Relaxed point defects in Hf7SiO16 (P1)

Each is one defect in a periodic cell, named by the atoms that it adds and removes. Nearby atoms may have rearranged, and its site needn't be the most stable one. Unless it was free, the lattice is the bulk crystal's, which may come from another functional.

One interstitial Ru atom (Hf28O64RuSi4, charge +2), loosely relaxed in r2SCAN:
97
Lattice="-6.8453 7.3323 0.0054 -0.9916 -0.922 -10.0242 -7.7716 -7.3639 0.0145" pbc="T T T"
Hf -7.873 6.353 -9.992
O -5.016 -2.004 -9.177
O -10.27 -0.622 -9.228
O -2.91 -0.598 -9.179
O -8.85 -6.052 -9.106
O -6.724 -4.324 -9.109
O -12.298 -2.062 -9.14
O -8.43 1.275 -9.115
O -6.289 2.992 -9.149
O -12.227 0.743 -8.821
O -4.946 0.741 -8.818
O -8.828 -2.781 -8.725
O -10.478 2.922 -8.664
O -8.349 4.587 -8.743
O -10.965 -4.462 -8.581
O -14.489 -0.858 -8.329
O -7.208 -0.834 -8.346
Hf -7.199 -6.227 -7.875
Hf -10.698 -2.389 -7.867
Hf -3.37 -2.302 -7.908
Hf -10.178 1.046 -7.77
Hf -6.748 1.166 -7.845
Hf -6.695 -2.684 -7.722
Hf -2.824 1.026 -7.738
Hf -6.253 4.606 -7.729
O -10.694 -0.694 -6.703
O -3.36 -0.66 -6.688
O -6.886 2.866 -6.743
O -8.941 -6.487 -6.554
O -7.25 -4.523 -6.625
O -12.374 -2.984 -6.575
O -4.995 -2.829 -6.643
O -8.566 0.88 -6.573
O -13.302 0.105 -6.16
O -9.537 4.022 -6.166
O -10.164 -3.451 -6.132
O -7.788 -2.112 -6.063
O -6.091 0.192 -6.146
O -3.849 1.819 -5.988
O -11.148 2.064 -6.015
O -7.212 5.254 -6.044
Si -11.665 -3.97 -5.26
Si -4.124 -3.6 -5.264
Hf -8.244 -7.73 -5.081
Ru -6.126 -5.447 -5.115
Hf -8.537 -3.848 -5.091
Hf -7.821 -0.337 -5.138
Hf -4.429 -0.056 -5.067
Hf -7.9 3.45 -5.109
Hf -11.647 -0.35 -4.972
O -5.615 -3.707 -4.345
O -4.099 -1.949 -4.286
O -5.375 3.298 -4.294
O -8.023 -5.605 -4.06
O -11.566 -2.142 -4.12
O -9.615 -0.318 -4.042
O -2.17 -0.251 -3.99
O -7.718 1.664 -4.042
O -10.378 -4.308 -3.916
O -9.842 3.175 -3.919
O -6.299 -0.521 -3.709
O -8.215 -2.568 -3.561
O -13.582 -0.596 -3.642
O -11.657 1.159 -3.567
O -7.692 4.806 -3.585
O -4.275 1.031 -3.379
Hf -6.124 -2.388 -2.856
Hf -5.644 4.843 -2.884
Hf -9.573 1.379 -2.811
Hf -2.703 -2.009 -2.73
Hf -2.3 1.358 -2.742
Hf -10.062 -2.086 -2.634
Hf -6.101 1.446 -2.638
Hf -6.576 -6.01 -2.483
O -4.482 -2.571 -1.751
O -6.636 -4.148 -1.731
O -11.8 -2.664 -1.669
O -7.912 1.002 -1.66
O -6.227 3.193 -1.698
O -8.373 -6.36 -1.603
O -10.268 -0.428 -1.518
O -2.932 -0.42 -1.475
O -7.132 -1.66 -1.169
O -8.998 4.055 -1.198
O -6.65 5.667 -1.171
O -9.446 -3.314 -1.134
O -10.563 1.879 -1.078
O -3.259 1.874 -1.03
O -12.658 0.477 -0.761
O -5.408 0.53 -0.828
Hf -3.976 -3.708 -0.162
Si -3.775 0.383 -0.156
Hf -7.719 -3.362 -0.143
Si -11.001 0.361 -0.12
Hf -3.525 3.598 -0.082
Hf -7.311 3.988 -0.143
Hf -7.347 -0.015 0.003

One interstitial Ru atom (Hf28O64RuSi4, charge +4, atomic moments summing to 1.9 μB), loosely relaxed in r2SCAN:
97
Lattice="-6.8453 7.3323 0.0054 -0.9916 -0.922 -10.0242 -7.7716 -7.3639 0.0145" pbc="T T T"
Hf -8.892 -0.849 -10.009
O -6.688 -3.775 -9.283
O -12.37 -2.281 -9.257
O -4.768 -1.85 -9.177
O -2.789 -0.466 -9.151
O -8.496 1.137 -9.213
O -6.376 2.909 -9.163
O -10.689 -0.547 -9.107
O -8.768 -5.93 -8.986
O -9.143 -2.679 -8.871
O -4.894 0.78 -8.833
O -7.238 -1.021 -8.706
O -10.331 2.95 -8.722
O -8.341 4.606 -8.733
O -10.997 -4.488 -8.559
O -12.3 1.342 -8.524
O -14.411 -0.87 -8.353
Hf -6.783 1.106 -7.918
Hf -10.844 -2.421 -7.775
Hf -3.288 -2.358 -7.781
Hf -6.338 4.543 -7.751
Hf -7.226 -6.296 -7.654
Hf -10.343 1.09 -7.614
Hf -2.833 1.09 -7.635
Hf -6.729 -2.655 -7.445
O -7.41 -4.42 -6.795
O -6.961 2.779 -6.759
O -3.368 -0.701 -6.654
O -8.545 0.745 -6.715
O -12.476 -3.072 -6.569
O -5.012 -3.007 -6.555
O -10.786 -0.719 -6.635
O -9.002 -6.458 -6.407
O -6.097 -0.037 -6.31
O -10.212 -3.528 -6.118
O -9.639 3.837 -6.11
O -7.333 5.229 -6.105
O -7.929 -2.102 -5.993
O -13.391 0.111 -6.009
O -11.118 1.796 -5.855
O -3.934 1.79 -5.924
Si -11.711 -3.964 -5.216
Si -4.274 -3.935 -5.181
Hf -7.854 -0.282 -5.153
Hf -8.532 -4.005 -5.141
Hf -7.939 3.464 -5.124
Hf -8.269 -7.801 -4.994
Hf -4.458 -0.115 -5.038
Hf -11.738 -0.179 -4.923
O -5.77 -4.07 -4.239
O -11.632 -2.117 -4.215
O -4.276 -2.034 -4.165
O -5.432 3.265 -4.225
O -7.733 1.669 -4.119
O -8.158 -5.672 -3.981
O -9.563 -0.367 -4
O -2.277 -0.302 -4.019
O -10.42 -4.257 -3.871
O -6.312 -0.504 -3.763
O -9.919 3.135 -3.838
O -8.171 -2.717 -3.56
O -13.592 -0.524 -3.581
O -7.722 4.877 -3.626
O -4.257 1.024 -3.368
O -11.542 0.994 -3.292
Hf -6.135 -2.469 -3.024
Hf -5.649 4.892 -2.85
Hf -10.047 -2.176 -2.788
Hf -9.58 1.357 -2.786
Hf -2.212 1.357 -2.783
Hf -6.088 1.559 -2.778
Hf -2.726 -1.99 -2.73
Hf -6.53 -5.811 -2.634
O -11.782 -2.598 -1.71
O -7.831 1.03 -1.717
O -6.233 3.201 -1.685
O -8.236 -6.226 -1.567
O -6.534 -4.065 -1.616
O -4.555 -2.379 -1.622
O -9.986 -0.555 -1.436
O -2.667 -0.38 -1.437
O -9.073 3.963 -1.264
O -9.43 -3.247 -1.159
O -7.104 -1.532 -1.227
O -6.701 5.635 -1.162
O -10.557 1.747 -0.953
O -3.029 1.982 -1.014
O -5.033 0.543 -0.936
O -12.614 0.385 -0.822
Ru -5.427 -1.142 -0.261
Si -11.039 0.088 -0.295
Hf -7.797 -3.365 -0.102
Si -3.297 0.57 -0.07
Hf -10.79 3.521 -0.091
Hf -3.533 3.692 -0.073
Hf -7.39 3.962 -0.126
Hf -14.562 -0.069 -0.019

One interstitial Ru atom (Hf28O64RuSi4), loosely relaxed in r2SCAN:
97
Lattice="-6.8453 7.3323 0.0054 -0.9916 -0.922 -10.0242 -7.7716 -7.3639 0.0145" pbc="T T T"
Si -4.519 -0.373 -9.978
Hf -8.343 -0.917 -9.944
O -12.287 -2.074 -9.179
O -10.242 -0.635 -9.174
O -2.889 -0.526 -9.179
O -8.409 1.293 -9.163
O -6.27 3.031 -9.176
O -8.841 -6.036 -9.084
O -6.73 -4.377 -9.108
O -4.966 -1.794 -8.954
O -12.234 0.726 -8.803
O -8.366 4.615 -8.764
O -8.804 -2.734 -8.736
O -4.852 0.878 -8.747
O -10.471 2.918 -8.66
O -10.884 -4.415 -8.591
O -14.471 -0.842 -8.346
O -7.232 -0.79 -8.281
Hf -6.739 1.21 -7.866
Hf -7.19 -6.187 -7.803
Hf -10.683 -2.361 -7.842
Hf -3.354 -2.344 -7.813
Hf -10.193 1.045 -7.753
Hf -6.723 -2.705 -7.723
Hf -2.827 1.078 -7.683
Hf -6.267 4.637 -7.738
O -7.408 -4.455 -6.75
O -6.911 2.901 -6.766
O -5.05 -3.046 -6.668
O -10.695 -0.696 -6.671
O -3.396 -0.671 -6.664
O -12.359 -3.003 -6.631
O -8.542 0.945 -6.61
O -8.977 -6.505 -6.534
O -6.058 0.27 -6.176
O -10.117 -3.422 -6.1
O -13.39 0.182 -6.09
O -9.64 3.89 -6.144
O -7.292 5.267 -6.085
O -7.706 -2.094 -6.027
O -11.14 1.815 -5.994
O -3.815 1.847 -5.951
Si -11.639 -3.912 -5.255
Si -4.332 -3.899 -5.287
Hf -7.831 -0.297 -5.196
Hf -8.296 -7.729 -5.056
Hf -8.433 -3.914 -5.117
Hf -7.958 3.452 -5.129
Hf -11.734 -0.075 -5.021
Hf -4.455 -0.085 -5.015
O -5.845 -4.074 -4.365
O -4.313 -2.088 -4.373
O -5.358 3.377 -4.337
O -11.605 -1.989 -4.209
O -8.213 -5.665 -4.022
O -9.553 -0.296 -4.049
O -2.321 -0.298 -4.017
O -7.697 1.718 -4.027
O -10.418 -4.221 -3.868
O -9.894 3.099 -3.939
O -6.339 -0.484 -3.82
O -13.619 -0.507 -3.654
O -8.239 -2.57 -3.584
O -7.739 4.853 -3.635
O -11.575 1.063 -3.366
O -4.292 1.082 -3.353
Hf -6.158 -2.466 -3.057
Hf -5.647 4.898 -2.941
Hf -10.088 -2.054 -2.758
Hf -2.85 -2.14 -2.792
Hf -9.573 1.341 -2.786
Hf -2.292 1.375 -2.797
Hf -6.571 -5.871 -2.647
Hf -6.124 1.427 -2.626
O -4.482 -3.176 -2.031
O -6.262 3.213 -1.763
O -6.8 -4.124 -1.748
O -11.812 -2.669 -1.743
O -8.364 -6.371 -1.644
O -7.864 0.924 -1.649
O -10.247 -0.467 -1.508
O -2.96 -0.453 -1.371
Ru -4.873 -1.317 -1.201
O -8.993 4.08 -1.209
O -6.594 5.686 -1.176
O -9.441 -3.152 -1.129
O -6.968 -1.664 -1.136
O -10.45 1.809 -1.003
O -3.111 1.944 -0.979
O -12.669 0.551 -0.814
O -5.31 0.659 -0.683
Si -11.021 0.354 -0.158
Hf -7.308 4.02 -0.179
Hf -3.996 -3.766 -0.137
Hf -11.238 -3.652 -0.085
Hf -7.742 -3.365 -0.124
Hf -14.596 -0.04 -0.003

One interstitial Ru atom (Hf28O64RuSi4, charge -2), loosely relaxed in r2SCAN:
97
Lattice="-6.8453 7.3323 0.0054 -0.9916 -0.922 -10.0242 -7.7716 -7.3639 0.0145" pbc="T T T"
Hf -4.971 -4.542 -9.978
Hf -8.267 -0.889 -9.938
O -4.932 -2.094 -9.284
O -2.98 -0.59 -9.329
O -6.872 -4.388 -9.197
O -6.234 3.063 -9.213
O -8.912 -6.082 -9.111
O -12.299 -1.907 -9.129
O -10.128 -0.578 -9.081
O -8.223 1.249 -9.124
O -4.886 0.767 -8.828
O -10.124 2.811 -8.804
O -10.875 -4.415 -8.705
O -12.214 0.8 -8.743
O -8.316 4.655 -8.741
O -8.836 -2.703 -8.642
O -14.474 -0.782 -8.366
O -7.06 -0.849 -8.329
Hf -7.217 -6.14 -7.796
Hf -6.817 -2.778 -7.753
Hf -3.505 -2.46 -7.771
Hf -10.698 -2.288 -7.811
Hf -2.804 1.006 -7.829
Hf -6.646 1.127 -7.779
Hf -6.243 4.684 -7.837
Hf -10.032 0.978 -7.746
O -5.094 -3.751 -7.385
O -3.215 -0.692 -6.798
O -6.731 2.884 -6.799
O -7.619 -4.45 -6.747
O -12.336 -3.026 -6.695
O -8.969 -6.579 -6.611
O -10.742 -0.688 -6.611
O -8.435 0.749 -6.605
O -9.217 3.653 -6.288
O -10.127 -3.373 -6.105
O -13.334 0.358 -6.051
O -3.809 1.813 -6.108
O -7.075 5.302 -6.08
O -7.624 -2.071 -5.977
O -6.074 0.311 -5.98
O -10.808 1.676 -5.867
Ru -5.329 -2.732 -5.584
Si -11.616 -4.004 -5.381
Si -10.51 3.206 -5.336
Hf -4.34 -0.236 -5.186
Hf -8.256 -7.697 -5.086
Hf -7.53 3.475 -5.085
Hf -8.457 -3.87 -4.993
Hf -7.804 -0.359 -4.972
Hf -11.712 0.015 -4.912
O -5.356 3.486 -4.431
O -8.389 -5.729 -4.074
O -2.323 -0.378 -4.131
O -6.52 -4.058 -4.008
O -11.608 -1.818 -4.035
O -7.635 1.749 -3.999
O -10.501 -4.25 -3.948
O -4.531 -1.805 -3.852
O -9.601 -0.114 -3.946
O -9.724 3.237 -3.845
O -8.388 -2.351 -3.588
O -13.61 -0.393 -3.631
O -7.652 4.943 -3.626
O -4.349 1.041 -3.508
O -6.559 -0.468 -3.402
O -11.615 1.306 -3.335
Hf -2.372 1.308 -2.88
Hf -5.635 4.998 -2.884
Hf -6.69 -5.72 -2.686
Hf -6.258 -2.424 -2.744
Hf -2.811 -2.072 -2.723
Hf -10.134 -1.894 -2.643
Hf -6.066 1.404 -2.574
Hf -9.557 1.466 -2.648
O -6.204 3.252 -1.764
O -8.426 -6.331 -1.676
O -4.534 -2.748 -1.655
O -11.839 -2.558 -1.639
O -2.959 -0.438 -1.576
O -6.85 -4.093 -1.547
O -7.9 1.089 -1.537
O -10.281 -0.301 -1.414
O -9.518 -3.222 -1.204
O -8.966 4.071 -1.245
O -6.635 5.714 -1.167
O -7.208 -1.629 -1.06
O -3.258 1.879 -1.106
O -10.544 1.975 -0.927
O -5.332 0.51 -0.806
O -12.731 0.634 -0.801
Si -3.655 0.35 -0.168
Hf -3.507 3.597 -0.164
Si -11.156 0.499 -0.121
Hf -7.309 4.013 -0.103
Hf -7.899 -3.319 -0.022
Hf -0.04 0.03 -0.032

One interstitial Ru atom (Hf28O64RuSi4, charge -1, atomic moments summing to 0.9 μB), loosely relaxed in r2SCAN:
97
Lattice="-6.8453 7.3323 0.0054 -0.9916 -0.922 -10.0242 -7.7716 -7.3639 0.0145" pbc="T T T"
Hf -4.97 -4.565 -10
Hf -8.275 -0.891 -9.949
O -4.883 -2.086 -9.376
O -2.924 -0.628 -9.28
O -6.23 3.032 -9.203
O -8.914 -6.09 -9.087
O -6.836 -4.391 -9.138
O -12.293 -1.938 -9.134
O -10.14 -0.602 -9.101
O -8.235 1.234 -9.134
O -4.886 0.735 -8.84
O -10.161 2.812 -8.786
O -8.297 4.623 -8.784
O -10.89 -4.454 -8.676
O -12.222 0.782 -8.737
O -8.848 -2.729 -8.649
O -14.467 -0.817 -8.376
O -7.054 -0.873 -8.338
Hf -3.349 -2.391 -7.968
Hf -7.236 -6.186 -7.785
Hf -10.703 -2.311 -7.807
Hf -10.038 0.962 -7.764
Hf -2.845 0.98 -7.796
Hf -6.654 1.124 -7.791
Hf -6.226 4.657 -7.826
Hf -6.871 -2.788 -7.743
O -5.021 -3.41 -7.337
O -3.43 -0.754 -6.777
O -6.79 2.877 -6.798
O -7.575 -4.489 -6.697
O -12.341 -3.044 -6.69
O -9.015 -6.664 -6.607
O -10.738 -0.7 -6.617
O -8.447 0.757 -6.61
O -9.312 3.8 -6.281
O -10.137 -3.415 -6.112
O -3.833 1.797 -6.07
O -7.089 5.293 -6.093
O -7.725 -2.073 -6
O -13.346 0.321 -6.049
O -6.094 0.279 -6.01
O -10.849 1.72 -5.937
Si -11.626 -4.01 -5.364
Ru -5.488 -2.793 -5.427
Si -10.568 3.23 -5.339
Hf -8.249 -7.722 -5.052
Hf -4.409 -0.191 -5.08
Hf -7.606 3.493 -5.097
Hf -8.477 -3.851 -4.972
Hf -7.821 -0.357 -4.981
Hf -11.706 0.019 -4.924
O -5.359 3.491 -4.42
O -8.358 -5.717 -4.069
O -2.33 -0.348 -4.136
O -11.598 -1.812 -4.043
O -9.604 -0.102 -3.961
O -7.627 1.759 -4.006
O -10.485 -4.235 -3.935
O -6.525 -4.011 -3.944
O -9.69 3.225 -3.884
O -4.472 -1.809 -3.828
O -8.379 -2.318 -3.577
O -13.588 -0.386 -3.613
O -7.643 4.974 -3.644
O -6.489 -0.445 -3.461
O -4.331 1.091 -3.476
O -11.601 1.334 -3.364
Hf -2.337 1.325 -2.877
Hf -5.606 5.001 -2.9
Hf -6.661 -5.711 -2.678
Hf -6.234 -2.397 -2.697
Hf -2.771 -2.063 -2.719
Hf -9.552 1.474 -2.667
Hf -10.133 -1.894 -2.639
Hf -6.078 1.428 -2.587
O -6.196 3.261 -1.77
O -8.401 -6.302 -1.666
O -4.501 -2.745 -1.655
O -11.829 -2.574 -1.642
O -2.919 -0.416 -1.596
O -7.89 1.084 -1.552
O -6.795 -4.096 -1.505
O -10.272 -0.307 -1.424
O -8.948 4.038 -1.257
O -9.503 -3.226 -1.192
O -6.632 5.704 -1.183
O -3.227 1.872 -1.092
O -7.209 -1.629 -1.05
O -10.533 1.959 -0.93
O -5.339 0.514 -0.831
O -12.707 0.624 -0.812
Si -3.675 0.351 -0.21
Hf -3.497 3.59 -0.156
Si -11.13 0.48 -0.117
Hf -7.282 3.976 -0.146
Hf -7.766 -7.335 -0.049
Hf -7.893 -3.35 -0.015

One interstitial Ru atom (Hf28O64RuSi4, charge +1, atomic moments summing to 1 μB), loosely relaxed in r2SCAN:
97
Lattice="-6.8453 7.3323 0.0054 -0.9916 -0.922 -10.0242 -7.7716 -7.3639 0.0145" pbc="T T T"
O -6.714 -4.317 -9.153
O -5.005 -2.012 -9.186
O -10.251 -0.606 -9.184
O -2.914 -0.608 -9.193
O -8.865 -6.054 -9.126
O -12.299 -2.038 -9.122
O -8.415 1.285 -9.115
O -6.274 3 -9.149
O -8.845 -2.762 -8.76
O -12.235 0.748 -8.795
O -4.936 0.746 -8.827
O -8.362 4.578 -8.749
O -10.977 -4.462 -8.569
O -10.481 2.909 -8.642
O -14.509 -0.862 -8.357
O -7.208 -0.829 -8.339
Hf -7.219 -6.231 -7.861
Hf -10.701 -2.37 -7.854
Hf -3.383 -2.325 -7.907
Hf -10.176 1.026 -7.763
Hf -2.835 1.014 -7.753
Hf -6.74 1.172 -7.849
Hf -6.737 -2.699 -7.721
Hf -6.261 4.62 -7.733
O -7.545 -4.429 -6.815
O -5.027 -2.908 -6.651
O -10.686 -0.692 -6.67
O -3.41 -0.68 -6.705
O -6.891 2.871 -6.749
O -8.966 -6.563 -6.577
O -12.388 -2.999 -6.587
O -8.557 0.9 -6.568
O -13.311 0.034 -6.194
O -9.574 3.984 -6.159
O -10.183 -3.417 -6.12
O -6.074 0.22 -6.145
O -7.247 5.247 -6.053
O -7.76 -2.078 -6.028
O -3.827 1.818 -5.982
O -11.165 1.97 -5.962
Si -11.663 -3.957 -5.267
Si -4.16 -3.663 -5.256
Ru -6.271 -5.449 -5.245
Hf -8.236 -7.727 -5.083
Hf -8.552 -3.826 -5.089
Hf -7.806 -0.305 -5.128
Hf -4.422 -0.058 -5.059
Hf -7.913 3.452 -5.118
Hf -11.634 -0.227 -4.93
O -5.654 -3.778 -4.342
O -4.153 -1.973 -4.278
O -5.355 3.32 -4.298
O -8.107 -5.611 -4.071
O -11.568 -2.065 -4.111
O -9.559 -0.31 -4.019
O -2.2 -0.28 -4.016
O -7.688 1.689 -4.031
O -10.395 -4.272 -3.907
O -9.851 3.17 -3.912
O -6.283 -0.507 -3.705
O -13.596 -0.577 -3.626
O -7.687 4.796 -3.583
O -8.203 -2.564 -3.539
O -4.262 1.044 -3.38
O -11.513 1.059 -3.326
Hf -6.11 -2.398 -2.88
Hf -5.621 4.862 -2.893
Hf -9.553 1.385 -2.775
Hf -2.276 1.356 -2.772
Hf -2.71 -2.022 -2.741
Hf -6.542 -5.995 -2.556
Hf -10.054 -2.058 -2.634
Hf -6.082 1.452 -2.626
O -6.636 -4.147 -1.753
O -4.471 -2.594 -1.759
O -11.789 -2.65 -1.665
O -6.194 3.202 -1.697
O -8.354 -6.356 -1.632
O -7.869 1.006 -1.639
O -2.919 -0.428 -1.492
O -10.199 -0.453 -1.445
O -7.092 -1.659 -1.177
O -8.981 4.067 -1.194
O -6.629 5.669 -1.174
O -9.439 -3.308 -1.132
O -10.492 1.873 -1.009
O -3.227 1.87 -1.039
O -12.644 0.5 -0.778
O -5.382 0.531 -0.82
Hf -7.698 -3.364 -0.161
Si -3.751 0.377 -0.162
Hf -3.964 -3.707 -0.145
Si -10.998 0.37 -0.109
Hf -3.507 3.595 -0.091
Hf -7.291 3.991 -0.148
Hf -7.34 -0.026 0.008
Hf -6.877 7.289 0.001

One interstitial Ru atom (Hf28O64RuSi4, charge +3, atomic moments summing to 1 μB), loosely relaxed in r2SCAN:
97
Lattice="-6.8453 7.3323 0.0054 -0.9916 -0.922 -10.0242 -7.7716 -7.3639 0.0145" pbc="T T T"
Hf -7.891 6.344 -9.976
O -5.028 -2.009 -9.167
O -10.28 -0.621 -9.235
O -2.911 -0.605 -9.166
O -6.295 2.986 -9.156
O -8.861 -6.064 -9.125
O -6.737 -4.329 -9.108
O -12.298 -2.074 -9.145
O -8.44 1.272 -9.122
O -12.232 0.741 -8.819
O -4.948 0.732 -8.809
O -8.83 -2.778 -8.725
O -10.487 2.921 -8.664
O -8.348 4.582 -8.743
O -10.96 -4.46 -8.58
O -14.48 -0.856 -8.325
O -7.217 -0.832 -8.344
Hf -7.218 -6.224 -7.906
Hf -10.7 -2.392 -7.869
Hf -3.372 -2.306 -7.902
Hf -6.752 1.166 -7.852
Hf -10.171 1.045 -7.791
Hf -6.687 -2.676 -7.725
Hf -2.832 1.02 -7.731
Hf -6.246 4.6 -7.742
O -10.702 -0.688 -6.703
O -3.356 -0.663 -6.675
O -6.877 2.865 -6.747
O -8.935 -6.499 -6.557
O -7.23 -4.53 -6.621
O -12.377 -2.973 -6.568
O -4.995 -2.819 -6.624
O -8.573 0.89 -6.579
O -9.52 4.035 -6.156
O -10.175 -3.454 -6.135
O -7.792 -2.108 -6.066
O -13.277 0.188 -6.132
O -6.097 0.194 -6.149
O -7.186 5.255 -6.055
O -3.861 1.818 -5.992
O -11.148 2.088 -6.003
Si -11.672 -3.975 -5.261
Si -4.092 -3.542 -5.231
Hf -8.266 -7.763 -5.078
Ru -6.086 -5.42 -5.138
Hf -8.543 -3.829 -5.112
Hf -7.826 -0.327 -5.147
Hf -4.439 -0.051 -5.074
Hf -7.881 3.449 -5.111
Hf -11.614 -0.397 -4.953
O -5.641 -3.73 -4.338
O -4.101 -1.973 -4.307
O -5.382 3.292 -4.293
O -7.896 -5.575 -4.112
O -11.549 -2.179 -4.119
O -9.624 -0.319 -4.047
O -2.169 -0.238 -3.987
O -7.719 1.662 -4.045
O -10.354 -4.341 -3.926
O -9.84 3.19 -3.904
O -13.562 -0.595 -3.673
O -6.3 -0.526 -3.716
O -8.221 -2.579 -3.559
O -11.664 1.157 -3.588
O -7.691 4.834 -3.603
O -4.282 1.02 -3.378
Hf -5.649 4.844 -2.88
Hf -6.149 -2.376 -2.84
Hf -9.57 1.381 -2.811
Hf -2.702 -2.007 -2.718
Hf -2.326 1.356 -2.719
Hf -10.052 -2.09 -2.617
Hf -6.107 1.447 -2.641
Hf -6.54 -6.024 -2.432
O -4.49 -2.561 -1.757
O -6.631 -4.155 -1.716
O -11.8 -2.662 -1.666
O -7.918 1.007 -1.661
O -6.236 3.197 -1.706
O -8.359 -6.377 -1.63
O -10.268 -0.424 -1.519
O -2.938 -0.42 -1.462
O -7.151 -1.66 -1.176
O -9.004 4.056 -1.202
O -6.655 5.67 -1.176
O -9.451 -3.334 -1.138
O -10.582 1.882 -1.087
O -3.28 1.871 -1.021
O -5.42 0.526 -0.824
O -12.657 0.461 -0.744
Hf -3.987 -3.703 -0.165
Hf -7.733 -3.357 -0.134
Si -10.989 0.357 -0.108
Si -3.797 0.38 -0.147
Hf -3.526 3.598 -0.076
Hf -7.312 3.987 -0.147
Hf -7.351 -0.012 0.005

One interstitial Al atom (AlHf28O64Si4, charge +3), loosely relaxed in r2SCAN:
97
Lattice="-6.8453 7.3323 0.0054 -0.9916 -0.922 -10.0242 -7.7716 -7.3639 0.0145" pbc="T T T"
Hf -8.773 -0.835 -9.95
O -6.632 -3.71 -9.328
O -12.356 -2.259 -9.268
O -4.809 -1.913 -9.274
O -2.821 -0.488 -9.194
O -8.47 1.154 -9.199
O -6.355 2.916 -9.177
O -10.635 -0.555 -9.147
O -8.752 -5.922 -9.027
O -9.082 -2.674 -8.792
O -4.89 0.776 -8.849
O -7.169 -1.011 -8.686
O -10.315 2.947 -8.726
O -8.338 4.612 -8.744
O -10.99 -4.48 -8.551
O -12.288 1.331 -8.535
O -14.413 -0.87 -8.362
Hf -6.764 1.088 -7.926
Hf -10.832 -2.408 -7.788
Hf -3.317 -2.344 -7.839
Hf -6.331 4.541 -7.759
Hf -7.227 -6.289 -7.672
Hf -2.828 1.069 -7.686
Hf -10.328 1.097 -7.621
Hf -6.745 -2.652 -7.501
O -7.443 -4.42 -6.818
O -6.957 2.779 -6.774
O -10.798 -0.702 -6.658
O -3.393 -0.702 -6.692
O -8.543 0.753 -6.695
O -12.457 -3.069 -6.59
O -5.014 -2.997 -6.601
O -9.001 -6.515 -6.458
O -6.078 0.018 -6.282
O -10.192 -3.489 -6.109
O -9.625 3.873 -6.125
O -7.296 5.219 -6.1
O -7.878 -2.083 -5.974
O -13.378 0.133 -6.019
O -11.107 1.824 -5.876
O -3.889 1.796 -5.946
Si -11.692 -3.965 -5.236
Si -4.26 -3.897 -5.209
Hf -8.502 -3.957 -5.132
Hf -7.823 -0.26 -5.135
Hf -7.927 3.446 -5.124
Hf -8.253 -7.802 -5.016
Hf -4.435 -0.097 -5.049
Hf -11.725 -0.156 -4.928
O -5.763 -4.034 -4.263
O -5.386 3.295 -4.257
O -11.611 -2.075 -4.208
O -4.26 -2.038 -4.192
O -2.263 -0.302 -4.051
O -7.696 1.67 -4.075
O -8.142 -5.656 -4.007
O -9.553 -0.345 -4.022
O -10.388 -4.236 -3.875
O -9.9 3.138 -3.859
O -6.281 -0.507 -3.739
O -13.581 -0.518 -3.592
O -7.705 4.87 -3.633
O -8.144 -2.678 -3.53
O -4.231 1.042 -3.394
O -11.538 1.031 -3.311
Hf -6.104 -2.462 -3.007
Hf -5.632 4.879 -2.879
Hf -10.041 -2.164 -2.788
Hf -9.563 1.361 -2.784
Hf -2.199 1.356 -2.803
Hf -2.716 -1.994 -2.745
Hf -6.525 -5.811 -2.639
Hf -6.036 1.466 -2.648
O -11.774 -2.629 -1.724
O -7.851 1.013 -1.679
O -6.226 3.193 -1.696
O -8.235 -6.234 -1.59
O -6.522 -4.057 -1.634
O -4.52 -2.335 -1.606
O -10.048 -0.541 -1.501
O -2.671 -0.369 -1.493
O -9.055 3.971 -1.269
O -6.682 5.639 -1.17
O -9.398 -3.198 -1.128
O -6.953 -1.493 -1.088
O -10.557 1.763 -0.96
O -3.058 1.984 -1.048
O -5.078 0.448 -0.922
O -12.614 0.405 -0.826
Al -5.302 -1.236 -0.333
Si -11.024 0.111 -0.313
Hf -7.731 -3.304 -0.098
Si -3.408 0.55 -0.139
Hf -10.778 3.537 -0.086
Hf -3.508 3.69 -0.081
Hf -7.368 3.971 -0.138
Hf -14.57 -0.063 -0.024
